Relaxed point defects in WZn3N4 (P63mc)

Each is one defect in a periodic cell, named by the atoms that it adds and removes. Nearby atoms may have rearranged, and its site needn't be the most stable one. Unless it was free, the lattice is the bulk crystal's, which may come from another functional.

Ga in place of one Zn atom (GaN48W12Zn35, charge +1), loosely relaxed in r2SCAN:
96
Lattice="0 0 -10.6141 0 -11.2713 0 -9.7612 -5.6357 0" pbc="T T T"
Zn -8.148 -15.967 -10.602
Zn -6.507 -13.134 -10.6
Zn -4.884 -10.324 -10.603
Zn -3.237 -7.522 -10.608
Ga -4.881 -4.704 -10.61
Zn -1.622 -4.707 -10.609
Zn -0.007 -1.877 -10.601
N -9.759 -13.148 -8.767
N -3.267 -13.14 -8.773
N -6.518 -7.503 -8.772
N -4.95 -4.653 -8.655
N -8.056 -15.909 -8.572
N -6.516 -13.25 -8.569
N -8.213 -10.278 -8.581
N -4.807 -10.281 -8.576
N -1.711 -10.286 -8.584
N -3.254 -7.608 -8.577
N -1.551 -4.642 -8.579
N -0.004 -1.967 -8.572
W -6.511 -15.029 -7.976
W -3.255 -9.396 -7.968
W 0 -3.756 -7.968
Zn -8.139 -12.198 -7.947
Zn -4.897 -12.198 -7.943
Zn -1.623 -12.202 -7.949
Zn -6.509 -9.393 -7.944
Zn -0.015 -9.391 -7.946
Zn -8.151 -6.567 -7.943
Zn -4.868 -6.58 -7.949
Zn -1.629 -6.567 -7.949
Zn -3.247 -3.755 -7.943
N -3.254 -9.395 -6.115
N -6.5 -3.763 -6.131
N 0 -3.757 -6.115
N -9.756 -14.935 -5.918
N -8.208 -12.262 -5.919
N -4.802 -12.257 -5.919
N -1.714 -12.26 -5.922
N -6.51 -9.288 -5.916
N -8.056 -6.619 -5.919
N -4.963 -6.618 -5.929
N -1.543 -6.624 -5.921
N -3.257 -3.66 -5.924
W -9.758 -13.149 -5.307
Zn -6.504 -13.148 -5.3
W -3.258 -13.145 -5.307
Zn -8.132 -10.335 -5.304
Zn -4.888 -10.328 -5.303
Zn -1.621 -10.334 -5.306
W -6.51 -7.505 -5.305
Zn -3.253 -7.514 -5.306
Zn -8.14 -4.699 -5.302
Zn -4.866 -4.702 -5.313
Zn -1.627 -4.701 -5.306
Zn -0.005 -1.875 -5.302
N -9.758 -13.15 -3.454
N -3.257 -1.88 -3.45
N -6.503 -7.504 -3.448
N -6.506 -13.263 -3.252
N -8.214 -10.28 -3.267
N -4.802 -10.285 -3.266
N -1.708 -10.284 -3.27
N -3.253 -7.608 -3.266
N -8.039 -4.642 -3.256
N -4.971 -4.643 -3.272
N -1.551 -4.643 -3.267
N -0.002 -1.97 -3.264
W -3.253 -9.395 -2.66
Zn -4.869 -6.581 -2.657
Zn -3.251 -3.754 -2.657
W -0.001 -3.757 -2.658
Zn -8.134 -12.203 -2.646
Zn -4.884 -12.207 -2.646
Zn -1.623 -12.204 -2.649
Zn -6.505 -9.391 -2.647
Zn -0.004 -9.395 -2.645
Zn -8.143 -6.576 -2.646
Zn -1.625 -6.57 -2.648
W -6.499 -3.768 -2.646
N -3.257 -9.391 -0.804
N -6.44 -3.793 -0.754
N -0.009 -3.755 -0.801
N -9.752 -14.937 -0.613
N -8.204 -12.261 -0.615
N -4.795 -12.256 -0.608
N -6.502 -9.274 -0.609
N -8.054 -6.621 -0.607
N -1.539 -6.625 -0.618
N -4.94 -6.549 -0.597
N -3.318 -3.718 -0.594
N -1.724 -1.002 -0.613
W -3.263 -13.153 -0.001
W -9.756 -13.149 -0.004
Zn -8.132 -10.333 0
Zn -1.62 -10.334 -0.001
W -6.51 -7.499 -0.001

Ga in place of one Zn atom (GaN48W12Zn35, charge -1), loosely relaxed in r2SCAN:
96
Lattice="0 0 -10.6141 0 -11.2713 0 -9.7612 -5.6357 0" pbc="T T T"
Zn -6.462 -13.171 -10.605
Zn -8.179 -10.378 -10.6
Zn -1.607 -10.261 -10.599
Zn -3.277 -7.424 -10.603
Ga -4.648 -4.82 -10.578
Zn -8.086 -4.715 -10.609
Zn -1.705 -4.705 -10.609
N -9.748 -13.144 -8.755
N -6.481 -7.524 -8.754
N -3.229 -1.873 -8.751
N -6.487 -13.224 -8.564
N -8.218 -10.293 -8.567
N -4.788 -10.269 -8.582
N -1.688 -10.263 -8.566
N -9.76 -7.61 -8.577
N -3.243 -7.605 -8.563
N -8.048 -4.663 -8.572
N -1.542 -4.646 -8.569
N -4.96 -4.633 -8.507
Zn -9.737 -15.027 -7.95
Zn -4.852 -12.201 -7.968
Zn -1.616 -12.198 -7.959
W -9.758 -9.394 -7.965
Zn -6.499 -9.394 -7.962
W -3.242 -9.388 -7.961
Zn -8.114 -6.589 -7.977
Zn -4.875 -6.581 -7.956
Zn -1.621 -6.567 -7.96
Zn -3.24 -3.735 -7.951
W -6.516 -15.013 -7.947
Zn -8.118 -12.209 -7.944
N -6.529 -15.01 -6.08
N -3.252 -9.391 -6.103
N 0.001 -3.751 -6.107
N -9.756 -14.927 -5.916
N -8.209 -12.253 -5.912
N -4.801 -12.246 -5.925
N -1.699 -12.244 -5.926
N -6.51 -9.301 -5.928
N -8.061 -6.617 -5.932
N -4.961 -6.619 -5.914
N -1.541 -6.62 -5.924
N -3.253 -3.654 -5.908
Zn -8.137 -15.967 -5.293
W -9.757 -13.142 -5.308
Zn -6.499 -13.142 -5.286
W -3.25 -13.131 -5.322
Zn -8.135 -10.329 -5.305
Zn -4.885 -10.325 -5.305
Zn -1.617 -10.323 -5.303
W -6.516 -7.512 -5.328
Zn -3.253 -7.505 -5.312
Zn -4.89 -4.686 -5.325
Zn -1.63 -4.697 -5.314
Zn -0.001 -1.87 -5.306
N -9.753 -13.147 -3.456
N -3.251 -13.109 -3.474
N -6.532 -7.529 -3.48
N -8.226 -10.289 -3.271
N -4.798 -10.26 -3.272
N -1.699 -10.259 -3.271
N -3.249 -7.593 -3.281
N -4.953 -4.648 -3.274
N -1.55 -4.648 -3.285
N -0.016 -1.973 -3.271
N -6.494 -13.254 -3.241
N -8.031 -4.647 -3.25
W -3.249 -9.373 -2.658
Zn -4.898 -6.587 -2.692
W -0.011 -3.76 -2.659
Zn -3.248 -3.726 -2.693
Zn -9.745 -15.03 -2.638
Zn -8.123 -12.206 -2.638
Zn -4.883 -12.185 -2.641
Zn -1.619 -12.182 -2.636
Zn -6.516 -9.402 -2.635
Zn -8.15 -6.578 -2.65
Zn -1.627 -6.564 -2.647
W -6.478 -3.77 -2.629
N -3.251 -9.343 -0.806
N -6.36 -3.834 -0.752
N -0.032 -3.771 -0.807
N -5.075 -6.772 -0.702
N -3.182 -3.48 -0.702
N -9.709 -14.937 -0.612
N -8.18 -12.292 -0.615
N -4.813 -12.201 -0.634
N -1.659 -12.155 -0.616
N -6.571 -9.38 -0.618
N -8.102 -6.628 -0.644
N -1.51 -6.633 -0.635
W -9.736 -13.155 -0.002
W -3.23 -13.024 -0.017
Zn -4.895 -10.293 -0.001
W -6.598 -7.586 -0.018
Zn -0.028 -1.874 0.001

Ga in place of one Zn atom (GaN48W12Zn35, atomic moments summing to 0.9 μB), loosely relaxed in r2SCAN:
96
Lattice="0 0 -10.6141 0 -11.2713 0 -9.7612 -5.6357 0" pbc="T T T"
Zn -8.144 -15.968 -10.603
Zn -6.504 -13.127 -10.596
Zn -8.133 -10.335 -10.612
Zn -4.89 -10.323 -10.61
Zn -1.614 -10.321 -10.611
Zn -3.251 -7.512 -10.611
Ga -4.855 -4.705 -10.607
Zn -1.629 -4.698 -10.612
Zn -0.005 -1.867 -10.611
N -9.748 -13.146 -8.765
N -6.489 -7.517 -8.752
N -3.232 -1.873 -8.758
N -6.492 -13.228 -8.564
N -8.205 -10.28 -8.577
N -4.79 -10.282 -8.58
N -1.691 -10.28 -8.577
N -9.752 -7.604 -8.579
N -3.242 -7.61 -8.578
N -8.05 -4.652 -8.573
N -4.93 -4.649 -8.631
N -1.539 -4.648 -8.581
Zn -9.749 -15.028 -7.951
Zn -8.122 -12.198 -7.95
Zn -4.86 -12.205 -7.951
W -9.751 -9.39 -7.973
Zn -6.492 -9.396 -7.951
W -3.241 -9.397 -7.97
Zn -8.127 -6.574 -7.955
Zn -4.859 -6.578 -7.952
Zn -1.62 -6.57 -7.955
W -6.498 -3.752 -7.981
Zn -3.232 -3.748 -7.948
Zn -1.608 -0.933 -7.95
N -9.758 -9.389 -6.116
N -3.247 -9.392 -6.113
N -6.503 -3.755 -6.116
N -9.755 -14.926 -5.92
N -8.209 -12.253 -5.92
N -4.793 -12.254 -5.918
N -6.502 -9.29 -5.919
N -8.049 -6.618 -5.921
N -4.955 -6.615 -5.925
N -1.541 -6.619 -5.925
N -3.252 -3.657 -5.919
N -1.703 -0.983 -5.919
Zn -8.133 -15.962 -5.312
W -9.756 -13.142 -5.31
Zn -6.502 -13.148 -5.309
W -3.249 -13.141 -5.308
Zn -8.13 -10.327 -5.31
Zn -4.878 -10.327 -5.308
Zn -1.616 -10.328 -5.307
Zn -9.756 -7.509 -5.307
W -6.504 -7.505 -5.312
Zn -3.25 -7.511 -5.309
Zn -4.877 -4.691 -5.318
Zn -1.623 -4.695 -5.31
N -9.759 -13.144 -3.456
N -3.253 -13.142 -3.453
N -6.503 -7.506 -3.457
N -8.04 -15.906 -3.267
N -6.506 -13.252 -3.261
N -8.213 -10.277 -3.273
N -4.796 -10.276 -3.273
N -1.702 -10.276 -3.272
N -3.252 -7.601 -3.272
N -4.969 -4.64 -3.269
N -1.548 -4.64 -3.273
N -0.001 -1.967 -3.27
W -9.759 -9.388 -2.662
W -3.25 -9.389 -2.664
Zn -8.14 -6.567 -2.65
Zn -4.875 -6.579 -2.653
Zn -3.249 -3.745 -2.656
Zn -9.759 -15.027 -2.645
Zn -8.131 -12.199 -2.648
Zn -4.885 -12.199 -2.645
Zn -1.621 -12.198 -2.642
Zn -6.503 -9.39 -2.642
Zn -1.628 -6.564 -2.647
W -6.498 -3.759 -2.649
N -3.255 -9.385 -0.808
N -6.439 -3.787 -0.758
N -0.009 -3.754 -0.807
N -9.746 -14.928 -0.617
N -8.206 -12.261 -0.621
N -4.806 -12.246 -0.623
N -1.704 -12.243 -0.613
N -6.513 -9.293 -0.615
N -8.064 -6.613 -0.629
N -4.953 -6.568 -0.606
N -1.545 -6.619 -0.62
N -3.295 -3.688 -0.611
W -9.757 -13.142 -0.006
W -3.258 -13.129 -0.005
W -6.524 -7.505 0.001
